Relaxed structures: amorphous As12Te50Se38

A learned potential made each cell by melting and quenching, and DFT then relaxed it at 0 K.

A cell of the glass, with its volume free (12 As, 38 Se and 50 Te atoms), relaxed in r2SCAN+rVV10:
100
Lattice="14.8701 0 0 0 14.8701 0 0 0 14.8701" pbc="T T T"
Se 6.205 4.799 0.054
Se 5.823 1.342 0.276
Se 11.446 5.08 0.519
Se 6.433 9.739 0.573
As 3.436 1.989 0.701
As 11.851 2.696 0.98
Te 0.775 4.151 1.096
Se 1.898 8.925 1.069
As 1.731 11.375 1.121
Se 13.706 13.455 1.249
Te 8.47 8.292 1.418
Se 3.977 12.044 1.538
Te 11.428 14.362 1.823
Te 13.661 7.695 2.047
Te 13.485 10.952 2.034
Te 2.93 5.722 2.345
Se 7.057 12.488 2.293
Se 8.874 2.433 2.56
Te 11.276 6.464 2.768
Te 3.348 0.601 3.063
Te 0.597 1.75 3.232
Te 10.552 10.731 3.263
Te 12.639 2.99 3.537
Se 6.742 5.111 3.549
Te 2.213 8.428 3.649
Se 6.444 14.389 3.572
Se 4.956 2.648 3.792
Te 7.678 10.581 3.93
Te 8.833 0.422 4.081
Se 11.94 0.573 4.13
As 8.928 4.406 4.065
Te 4.075 11.774 4.264
Se 1.695 10.943 4.45
As 14.275 8.065 4.599
Se 14.504 5.797 5.262
Te 3.548 4.102 5.355
Te 11.457 8.208 5.39
Te 10.895 12.572 5.383
Te 5.796 6.627 5.665
Se 8.088 7.848 5.929
Se 13.362 12.189 5.859
Te 0.953 2.162 5.952
Se 8.448 3.675 6.321
Se 7.449 12.59 6.445
Te 12.121 5.976 6.887
Te 2.096 7.145 6.918
Te 13.957 0.413 7.235
Te 10.702 2.894 7.167
Te 4.368 11.437 7.435
Se 4.203 14.191 7.429
Te 4.507 8.32 7.845
Te 7.36 14.729 7.81
Te 1.621 11.453 7.911
Te 10.126 0.184 8.018
Te 3.838 2.987 7.965
Te 9.349 11.065 7.998
As 8.079 7.302 8.284
Se 0.348 8.25 8.428
Te 13.179 12.189 8.508
Se 10.368 6.849 8.846
Te 11.883 9.752 8.796
Se 14.224 2.251 9.08
As 2.545 14.71 9.093
Se 7.8 9.502 9.356
Te 5.172 4.802 9.483
Te 7.437 3.128 9.644
As 14.053 6.487 9.702
Se 2.09 12.57 10.147
Se 1.133 5.304 10.439
Te 12.453 1.446 10.745
Se 4.08 0.678 10.794
Se 3.687 8.746 11.037
Te 9.164 4.485 11.241
Se 13.644 8.217 11.4
Te 10.526 12.322 11.729
Se 13.07 12.368 11.682
Te 7.189 14.769 11.732
Se 12.596 4.736 11.971
Te 5.62 7.434 12.048
As 2.32 1.592 12.207
Se 5.38 11.41 12.215
As 0.083 4.147 12.327
Te 10.473 8.006 12.492
Te 1.64 9.377 12.525
Te 13.556 14.74 12.72
Te 9.666 0.516 12.815
Te 7.113 9.791 12.985
Se 3.42 3.517 13.069
As 12.763 6.772 13.249
As 5.907 2.953 13.304
Se 1.829 11.686 13.563
Te 8.952 3.095 13.678
Te 5.813 13.543 13.782
Se 0.658 5.852 13.915
Se 8.688 6.966 14.057
Se 2.274 0.324 14.314
Te 10.144 11.85 14.453
Te 11.957 9.782 14.712
Se 13.974 2.214 14.855
Te 4.338 6.52 14.862

A cell of the glass, with its volume free (12 As, 38 Se and 50 Te atoms), relaxed in r2SCAN+rVV10:
100
Lattice="14.9213 0 0 0 14.9213 0 0 0 14.9213" pbc="T T T"
Se 13.735 10.188 0.182
As 3.589 10.335 0.195
Te 8.581 5.991 0.408
Se 3.636 6.554 0.634
Te 8.349 14.413 0.864
Te 10.982 7.359 1.047
Se 11.872 4.04 1.107
Te 8.879 10.766 1.096
Te 5.724 13.827 1.307
As 6.125 2.579 1.357
Te 11.937 1.443 1.583
Se 8.433 2.028 1.601
Te 5.324 8.05 1.836
Te 14.096 14.301 1.83
Te 0.647 9.651 1.928
Te 1.61 5.404 2.625
Te 10.526 12.257 2.699
Se 6.986 10.671 2.838
Se 6.067 4.285 3.089
Te 2.854 12.741 3.148
Se 12.308 10.477 3.214
Se 3.015 1.815 3.316
As 0.585 2.07 3.338
Te 12.142 6.298 3.333
Se 0.376 11.913 3.25
Te 8.511 4.916 3.614
Te 3.124 8.974 3.93
Se 5.662 14.225 3.912
Te 7.788 8.633 4.187
Te 12.271 2.104 4.315
Se 2.926 6.539 4.527
Se 0.33 4.17 4.57
As 2.815 14.887 4.823
Se 0.398 0.37 5.063
Se 11.248 7.571 5.378
Te 5.316 12.026 5.378
Te 10.514 0.359 5.506
Se 14.56 9.381 5.641
As 12.167 9.861 5.56
Se 5.492 2.16 5.925
Te 8.925 3.665 6.068
Te 8.884 9.874 6.506
Te 7.848 12.453 6.452
Te 12.134 13.31 6.519
Te 14.286 7.027 6.657
Te 4.893 9.142 6.958
Se 14.111 2.638 7.137
As 4.09 3.746 7.087
Te 7.578 5.676 7.516
Te 6.047 0.404 7.698
Se 12.726 4.367 7.897
Te 1.853 7.041 7.904
Se 0.109 12.731 8.182
Te 3.306 10.976 8.396
Te 13.689 0.008 8.496
Se 3.014 2.1 8.455
Te 10.494 7.112 8.705
Se 5.713 4.408 8.809
Te 6.741 8.524 9.014
Te 7.795 2.005 9.201
Te 10.258 11.357 9.18
Te 1.223 9.36 9.336
Te 12.072 9.261 9.363
Se 9.453 0.006 9.53
Se 11.243 1.753 9.588
As 1.088 3.115 9.604
Se 7.231 13.132 9.734
Se 1.277 12.433 10.165
Te 13.08 4.59 10.448
Se 0.594 0.983 10.484
Se 14.63 6.672 10.688
Te 4.815 7.985 10.95
As 8.365 10.73 11.001
Te 8.934 6.883 11.111
Se 12.13 13.72 11.304
Te 4.613 10.715 11.365
Se 2.512 4.11 11.489
As 12.304 1.212 11.703
As 7.485 14.219 11.848
Te 4.104 1.421 11.887
Te 6.998 3.062 12.351
Te 9.769 3.845 12.474
Te 9.84 9.031 12.507
Te 13.37 7.663 12.657
Se 8.669 12.308 12.834
Te 5.005 13.799 12.849
Te 0.361 10.552 13.04
Se 10.462 1.46 13.267
Te 11.571 12.943 13.676
As 2.026 3.817 13.835
Se 5.589 10.67 13.805
As 13.146 4.279 13.944
Te 2.367 8.304 13.905
Te 14.176 13.935 14.083
Se 3.141 1.673 14.242
Se 14.901 2.614 14.2
Se 2.088 12.04 14.185
Se 6.086 4.24 14.466
Se 14.489 6.218 14.474
Se 7.083 7.979 14.741

A cell of the glass, with its volume free (12 As, 38 Se and 50 Te atoms), relaxed in r2SCAN+rVV10:
100
Lattice="14.8769 0 0 0 14.8769 0 0 0 14.8769" pbc="T T T"
Te 0.453 8.966 0.041
Se 13.108 3.357 0.059
Se 0.067 6.435 0.141
Te 2.112 2.896 0.166
Te 5.567 7.831 0.424
Se 9.428 2.26 0.596
Te 9.224 12.881 0.66
Te 4.418 4.148 1.073
Te 5.628 12.917 1.071
Se 13.104 9.609 1.202
As 11.96 5.01 1.496
Se 14.759 0.199 1.611
As 14.254 2.472 2.074
Te 2.613 0.355 2.154
As 10.546 0.908 2.308
Se 7.397 4.293 2.26
As 14.106 11.48 2.42
Se 5.458 0.152 2.493
Te 14.317 5.893 2.583
Te 2.614 9.476 2.578
Te 6.308 10.827 2.804
Te 2.824 6.805 2.977
As 8.605 6.844 3.291
Te 9.845 9.282 3.256
Se 12.19 2.391 3.465
Te 5.433 3.374 3.509
Se 8.792 1.543 3.835
Se 6.31 7.215 3.946
Se 0.606 10.256 4.009
Se 12.378 11.559 4.132
Se 4.287 10.797 4.323
Se 7.883 12.779 4.4
Te 12.333 14.113 4.426
Te 12.37 7.594 4.74
Te 2.271 0.438 4.987
Te 0.806 2.722 5.219
Se 9.431 5.724 5.317
Te 9.161 10.709 5.567
Te 2.804 4.563 5.871
Te 9.07 14.715 5.858
As 7.229 5.004 6.122
Se 13.957 6.082 6.168
Te 5.678 8.38 6.199
Se 4.972 13.612 6.504
Te 6.666 1.264 6.697
Se 0.653 7.847 6.79
Te 10.658 8.169 6.931
Te 13.369 0.064 7.074
Te 11.672 2.243 7.242
Te 2.413 10.605 7.344
As 6.529 11.805 7.371
Se 4.164 3.158 7.484
Se 12.159 10.243 7.575
Se 8.005 3.347 7.676
Se 6.801 6.646 7.832
Se 1.859 0.084 8.05
Se 8.465 12.897 8.107
Te 2.131 6.737 8.566
As 3.822 13.739 8.632
Te 10.66 5.226 8.937
Te 0.369 11.557 8.89
Te 11.741 12.986 8.93
Se 0.594 3.848 9.095
Te 4.224 9.415 9.09
As 13.733 9.359 9.169
As 10.028 1.484 9.31
Te 2.711 2.43 9.625
Te 8.967 9.224 9.59
Se 5.758 11.427 9.641
Te 5.621 0.537 9.827
Te 13.76 2.051 9.849
Se 11.507 0.067 10.614
Te 11.596 7.224 10.672
Se 10.223 3.407 10.752
Te 10.299 11.183 10.94
Te 4.034 4.589 11
Te 1.035 7.813 10.951
Te 7.398 7.118 11.384
Se 0.853 13.855 11.382
Te 12.788 10.114 11.627
Te 13.931 6.046 11.666
Se 5.054 14.111 11.995
Te 0.491 1.424 12.106
Se 7.305 2.931 12.593
Te 3.862 10.971 12.874
Te 2.259 5.009 13.057
Se 0.138 12.484 13.135
As 9.035 8.07 13.193
As 10.094 1.125 13.44
Te 6.533 5.365 13.425
Te 3.513 8.27 13.382
Se 8.63 14.106 13.364
Se 4.098 0.819 13.47
Se 9.291 6.035 14.432
Te 12.334 0.136 14.474
Se 7.436 9.375 14.54
Te 6.27 1.769 14.603
Te 2.246 12.347 14.626
Se 11.707 6.69 14.71
Se 11.634 12.546 14.754

A cell of the glass, with its volume free (12 As, 38 Se and 50 Te atoms), relaxed in r2SCAN+rVV10:
100
Lattice="14.8728 0 0 0 14.8728 0 0 0 14.8728" pbc="T T T"
Te 10.374 11.944 0.008
Te 10.259 3.851 0.071
Se 3.238 7.486 0.216
As 14.186 4.242 0.842
As 2.573 5.264 0.794
Se 7.613 14.869 0.923
Te 2.907 13.067 1.071
Te 6.324 3.474 1.268
As 6.968 12.536 1.289
Se 14.681 1.935 1.384
Te 7.21 6.519 1.362
Te 13.718 13.023 1.556
As 14.027 10.407 1.827
Te 10.678 1.887 1.984
Se 8.58 8.75 2.048
Te 4.06 1.558 2.39
Se 0.703 5.538 2.383
Te 4.839 7.543 2.355
Se 2.81 11.024 2.727
Se 11.894 9.698 2.768
Te 13.034 2.67 3.214
Se 5.99 13.35 3.359
Se 9.334 5.493 3.451
Te 11.711 13.58 3.582
Te 4.201 3.951 3.784
Se 2.146 0.753 4.004
As 9.123 7.808 4.182
As 6.234 11.159 4.35
As 1.733 12.382 4.391
Te 1.199 8.49 4.527
Te 8.309 1.639 4.589
Se 11.292 5.053 4.834
Te 12.136 11.083 4.855
Te 6.565 7.798 5.026
Se 8.502 11.279 5.25
Te 2.198 2.857 5.514
Se 3.036 7.193 5.59
Se 10.059 0.174 5.673
Se 6.212 0.737 5.732
Se 3.507 13.398 5.737
Te 13.882 14.189 5.788
Te 6.202 5.155 5.942
Se 1.034 10.64 5.918
Se 14.489 5.291 6
As 9.895 4.37 6.722
Te 4.945 11.503 6.659
Te 12.332 1.561 6.939
Se 13.405 8.67 6.912
Te 1.856 5.571 7.337
Se 9.646 6.701 7.309
Te 8.146 9.923 7.366
As 12.857 6.256 7.497
Te 5.615 2.446 7.566
Te 0.975 0.047 7.816
Se 14.546 2.185 8.398
Se 11.529 3.847 8.436
Te 11.563 12.334 8.477
Se 12.048 9.468 8.638
Te 4.617 5.652 8.825
Te 8.053 2.509 8.888
Se 8.11 6.409 9.061
Se 4.741 8.142 9.213
Te 2.336 11.281 9.157
Te 5.391 13.954 9.193
Te 8.225 14.491 9.241
As 0.472 8.08 9.426
Te 14.785 12.537 9.401
Te 9.094 11.466 9.535
Te 11.282 0.145 9.624
Se 13.831 6.234 9.726
Te 13.876 9.943 10.746
Te 5.768 10.974 10.796
As 9.618 5.897 10.881
Te 2.771 4.988 11.007
Te 2.653 1.26 11.212
Se 10.242 8.201 11.431
Se 14.208 1.142 11.489
Te 5.288 0.471 11.613
Te 2.001 7.558 11.566
Te 6.157 8.359 11.559
Te 6.648 3.241 11.66
Te 3.173 11.972 11.737
Se 11.24 13.343 11.795
Se 13.293 3.206 12.204
Se 7.763 5.668 12.372
Te 10.781 2.662 12.531
Te 1.044 10.664 13.129
Te 8.08 11.711 13.203
Se 14.735 14.667 13.344
Se 8.423 0.085 13.596
Se 12.489 6.344 13.671
Te 4.824 3.697 13.829
Te 2.103 0.998 13.928
Se 0.968 4.787 13.89
Se 7.629 9.284 13.935
As 10.822 14.373 13.913
Te 10.082 8.078 13.951
Te 14.593 7.554 14.143
Se 13.338 9.913 14.433
Se 4.962 12.3 14.706

A cell of the glass, with its volume free (12 As, 38 Se and 50 Te atoms), relaxed in r2SCAN+rVV10:
100
Lattice="14.8921 0 0 0 14.8921 0 0 0 14.8921" pbc="T T T"
As 6.585 7.196 0.305
Te 5.753 10.972 0.446
Te 9.877 10.172 0.715
Te 2.159 0.341 0.83
Te 3.517 4.375 0.804
Te 12.888 14.443 0.828
Te 0.683 7.648 1.114
Te 13.516 2.219 1.499
Te 12.123 6.86 1.527
Se 5.143 13.441 2.008
Se 1.098 2.155 2.248
Se 1.295 13.258 2.223
Se 8.331 0.542 2.448
Te 2.619 9.439 2.375
Se 9.677 3.835 2.573
Te 9.665 6.428 2.685
As 7.438 2.99 3.038
Te 14.436 5.631 2.967
Se 5.909 5.179 3.391
Te 13.785 10.467 3.365
Te 6.974 8.975 3.648
Te 3.336 12.462 3.646
Te 11.653 12.111 3.741
As 6.67 14.37 3.762
Se 8.12 12.519 4.154
Te 2.192 5.114 4.411
Se 3.371 8.59 4.632
Se 11.85 1.39 4.706
As 12.204 3.78 4.675
Te 7.035 6.64 5.077
Te 10.082 8.615 5.113
Te 3.432 2.655 5.158
Te 0.622 11.545 5.304
Te 7.801 2.106 5.536
Te 1.676 0.654 5.842
Se 12.37 7.58 5.772
Se 10.613 11.012 5.848
Te 6.63 11.184 5.772
Se 14.129 3.335 6.105
Se 10.514 4.376 6.35
Te 1.4 9.132 6.326
As 0.418 5.38 6.419
Te 4.468 14.49 6.97
As 11.768 1.279 7.111
Se 9.971 14.611 7.113
Te 6.236 3.667 7.188
Se 11.676 6.124 7.48
Se 4.446 6.946 7.498
Se 6.771 13.199 7.599
Se 13.487 14.487 7.645
Se 4.011 10.965 7.946
Te 13.67 10.242 8.218
Se 1.672 4.474 8.282
Te 0.586 0.959 8.426
Se 8.039 7.213 8.412
As 2.398 6.767 8.768
Te 8.15 4.712 8.914
Te 10.483 12.424 8.949
Te 4.509 1.095 9.271
As 5.861 7.715 9.373
Se 9.832 9.89 9.512
Te 9.505 1.272 9.64
As 2.563 9.902 9.566
Te 5.654 11.852 9.764
Te 0.506 11.595 9.863
Te 12.442 8.497 10.006
Te 13.639 4.566 10.209
Se 5.457 5.716 10.644
Se 12.935 2.119 10.712
Se 0.005 7.501 10.678
Te 8.69 13.762 10.834
Se 3.287 6.573 11.037
Te 12.725 13.629 11.1
Se 3.235 14.722 11.177
Te 8.176 9.714 11.531
Se 3.862 10.514 11.463
Se 9.83 2.733 11.847
Se 6.742 0.835 11.969
Te 1.207 3.538 12.088
Se 12.196 5.655 12.066
As 7.447 3.164 12.191
Te 14.857 14.713 12.666
Te 4.625 13.233 12.815
As 14.046 7.04 12.889
Se 1.271 12.57 13.142
Se 13.212 10.161 13.174
Te 11.654 12.17 13.226
Te 13.426 2.553 13.304
Te 9.914 8.443 13.32
Te 3.475 2.615 13.585
Se 6.024 8.958 13.628
Se 0.874 5.615 13.829
Te 8.493 5.829 13.872
Te 11.049 1.006 14.111
Se 1.695 9.51 14.183
Te 6.193 0.17 14.397
Se 7.315 3.424 14.511
Se 4.391 6.455 14.502
As 0.004 11.124 14.603
Te 8.199 12.204 14.824

A cell of the glass, with its volume free (12 As, 38 Se and 50 Te atoms), relaxed in r2SCAN+rVV10:
100
Lattice="14.8667 0 0 0 14.8667 0 0 0 14.8667" pbc="T T T"
Te 13.494 9.786 0.404
Te 0.471 13.417 0.427
Te 5.769 2.807 0.495
Te 3.272 7.195 0.757
Se 9.014 8.878 1.319
Te 4.868 0.373 1.379
Te 0.454 1.239 1.352
Te 11.112 10.803 1.351
Se 9.169 5.293 1.535
Te 5.255 9.605 1.595
Te 6.891 11.99 1.593
Te 7.072 6.942 1.653
Te 2.558 12.299 1.737
Se 0.349 4.847 1.793
As 12.804 4.841 1.888
As 10.644 7.177 1.889
Se 11.125 14.183 1.979
Te 10.476 1.817 2.136
Te 1.159 8.233 2.601
Te 2.83 1.405 2.918
Se 4.209 4.745 3.344
Se 12.357 2.968 3.386
Se 13.973 11.52 3.503
Te 7.596 3.275 3.827
As 0.77 5.429 4.123
As 1.383 11.88 4.101
Se 7.324 12.104 4.088
Se 10.153 7.007 4.318
Te 13.791 8.925 4.443
Se 2.276 9.642 4.427
Te 8.691 0.858 4.7
Se 13.378 6.137 4.719
Te 4.413 6.882 4.698
As 5.324 13.359 4.717
Se 6.938 7.2 4.799
Se 0.477 3.024 4.851
Te 5.091 2.843 4.971
Te 10.834 9.379 4.974
Te 13.711 14.45 5.627
Te 5.747 9.688 5.807
Te 6.56 0.213 6.384
Se 4.342 11.968 6.385
Se 2.173 3.311 6.517
Te 10.65 12.713 6.648
Te 13.276 1.963 6.938
Se 2.659 1.108 7.132
Se 10.797 4.724 7.057
As 0.679 13.237 7.243
Se 10.89 8.773 7.379
Te 14.067 11.027 7.425
As 7.224 4.991 7.637
Te 13.338 5.805 7.644
Te 8.118 12.321 7.645
Se 1.082 7.052 7.791
Se 4.813 4.481 7.896
Te 4.606 8.427 8.05
Te 8.353 9.623 8.422
Se 11.314 1.162 8.486
Se 8.028 2.922 8.591
As 10.393 3.485 8.986
Te 12.082 12.155 9.122
Se 0.05 14.23 9.325
As 1.888 0.919 9.449
Te 0.293 8.754 9.415
Se 7.282 6.546 9.499
Te 5.394 1.038 9.742
Te 2.656 10.385 9.835
Se 3.581 14.119 9.751
Te 5.817 10.189 9.928
Se 4.33 4.381 10.231
Se 8.821 0.241 10.337
Se 13.173 5.312 10.302
Te 0.632 4.361 10.612
Te 10.215 9.549 10.725
Te 9.3 5.946 11.001
Se 3.948 6.631 11.008
Te 9.742 12.81 11.057
Te 12.406 0.908 11.152
Se 13.807 11.266 11.524
As 9.948 1.748 11.84
Te 1.49 6.758 11.828
Te 1.403 11.668 12.092
Te 6.973 12.4 12.141
Se 6.028 1.167 12.199
Se 8.475 8.553 12.324
Te 12.963 8.769 12.741
Te 7.927 4.378 12.855
Se 2.748 1.174 13.005
As 4.483 2.833 12.986
Se 4.414 12.072 13.332
Te 0.772 2.648 13.647
Te 11.365 6.431 13.607
Se 7.988 10.588 13.619
Se 13.094 0.43 13.729
As 4.82 9.785 13.743
Te 6.145 6.208 13.838
Se 9.338 0.721 13.899
Se 2.465 9.058 13.942
Te 11.134 13.719 14.249
Te 12.46 3.97 14.272
